Relaxed crystal structures

Pt15WSe16 (Fmm2), relaxed in r2SCAN:
{"group": "Fmm2", "cell": {"a": 12.983, "b": 14.686, "c": 14.586}, "sites": [["Pt", "4a", 0, 0, 0], ["Pt", "4a", 0, 0, 0.2413], ["Pt", "4a", 0, 0, 0.5159], ["Pt", "8c", 0, 0.2493, 0.2553], ["Pt", "8c", 0, 0.25, 0.49], ["Pt", "16e", 0.2467, 0.1359, 0.1226], ["Pt", "16e", 0.2481, 0.119, 0.373], ["W", "4a", 0, 0, 0.7176], ["Se", "16e", 0.1234, 0.1252, 0.2481], ["Se", "16e", 0.1243, 0.1252, 0.9958], ["Se", "16e", 0.1252, 0.126, 0.5001], ["Se", "16e", 0.1283, 0.1285, 0.7469]]}

Pt15TcSe16 (Fmmm), relaxed in r2SCAN:
{"group": "Fmmm", "cell": {"a": 12.957, "b": 14.633, "c": 14.705}, "sites": [["Pt", "4a", 0, 0, 0], ["Pt", "8c", 0, 0.25, 0.25], ["Pt", "8h", 0, 0.2555, 0], ["Pt", "8i", 0, 0, 0.2497], ["Pt", "32p", 0.2478, 0.1252, 0.1275], ["Tc", "4b", 0, 0, 0.5], ["Se", "16n", 0.1235, 0, 0.1254], ["Se", "16n", 0.1284, 0, 0.3718], ["Se", "32p", 0.1248, 0.2482, 0.3745]]}

PtSe (P42/mmc), relaxed in r2SCANh:
{"group": "P4_2/mmc", "cell": {"a": 3.665, "c": 6.403}, "sites": [["Pt", "2c", 0, 0.5, 0], ["Se", "2e", 0, 0, 0.25]]}

Pt15RuSe16 (Fmmm), relaxed in r2SCAN:
{"group": "Fmmm", "cell": {"a": 12.885, "b": 14.623, "c": 14.755}, "sites": [["Pt", "4a", 0, 0, 0], ["Pt", "8c", 0, 0.25, 0.25], ["Pt", "8h", 0, 0.2537, 0], ["Pt", "8i", 0, 0, 0.2482], ["Pt", "32p", 0.2492, 0.1249, 0.1259], ["Ru", "4b", 0, 0, 0.5], ["Se", "16n", 0.1246, 0, 0.1245], ["Se", "16n", 0.125, 0, 0.3726], ["Se", "32p", 0.1247, 0.2491, 0.3747]]}

Pt15OsSe16 (Fmm2), relaxed in r2SCAN:
{"group": "Fmm2", "cell": {"a": 12.9, "b": 14.727, "c": 14.584}, "sites": [["Pt", "4a", 0, 0, 0], ["Pt", "4a", 0, 0, 0.2434], ["Pt", "4a", 0, 0, 0.5111], ["Pt", "8c", 0, 0.2486, 0.2537], ["Pt", "8c", 0, 0.2498, 0.4929], ["Pt", "16e", 0.2486, 0.1316, 0.1234], ["Pt", "16e", 0.2497, 0.1198, 0.3729], ["Os", "4a", 0, 0, 0.7342], ["Se", "16e", 0.1244, 0.1245, 0.2485], ["Se", "16e", 0.1243, 0.1252, 0.9971], ["Se", "16e", 0.1243, 0.1266, 0.7472], ["Se", "16e", 0.125, 0.1254, 0.4996]]}

Pt15IrSe16 (Fmmm), relaxed in r2SCAN:
{"group": "Fmmm", "cell": {"a": 12.9, "b": 14.599, "c": 14.698}, "sites": [["Pt", "4a", 0, 0, 0], ["Pt", "8c", 0, 0.25, 0.25], ["Pt", "8h", 0, 0.2557, 0], ["Pt", "8i", 0, 0, 0.2501], ["Pt", "32p", 0.2492, 0.1248, 0.1255], ["Ir", "4b", 0, 0, 0.5], ["Se", "16n", 0.1243, 0, 0.1251], ["Se", "16n", 0.1251, 0, 0.3749], ["Se", "32p", 0.1248, 0.2486, 0.3747]]}

Pt15HfSe16 (Fmm2), relaxed in r2SCAN:
{"group": "Fmm2", "cell": {"a": 13.02, "b": 14.679, "c": 14.698}, "sites": [["Pt", "4a", 0, 0, 0], ["Pt", "4a", 0, 0, 0.2429], ["Pt", "4a", 0, 0, 0.5038], ["Pt", "8c", 0, 0.2485, 0.7444], ["Pt", "8c", 0, 0.2478, 0.9928], ["Pt", "16e", 0.2477, 0.1291, 0.1197], ["Pt", "16e", 0.2485, 0.1217, 0.3706], ["Hf", "4a", 0, 0, 0.68], ["Se", "16e", 0.1236, 0.1255, 0.2452], ["Se", "16e", 0.125, 0.124, 0.9948], ["Se", "16e", 0.1263, 0.1286, 0.4958], ["Se", "16e", 0.1274, 0.126, 0.7444]]}

PdPt15Se16 (Fmmm), relaxed in r2SCAN:
{"group": "Fmmm", "cell": {"a": 12.872, "b": 14.674, "c": 14.679}, "sites": [["Pd", "4a", 0, 0, 0], ["Pt", "4b", 0, 0, 0.5], ["Pt", "8c", 0, 0.25, 0.25], ["Pt", "8h", 0, 0.2503, 0], ["Pt", "8i", 0, 0, 0.25], ["Pt", "32p", 0.2498, 0.125, 0.3748], ["Se", "16n", 0.1249, 0, 0.3749], ["Se", "16n", 0.1256, 0, 0.1253], ["Se", "32p", 0.125, 0.25, 0.1251]]}
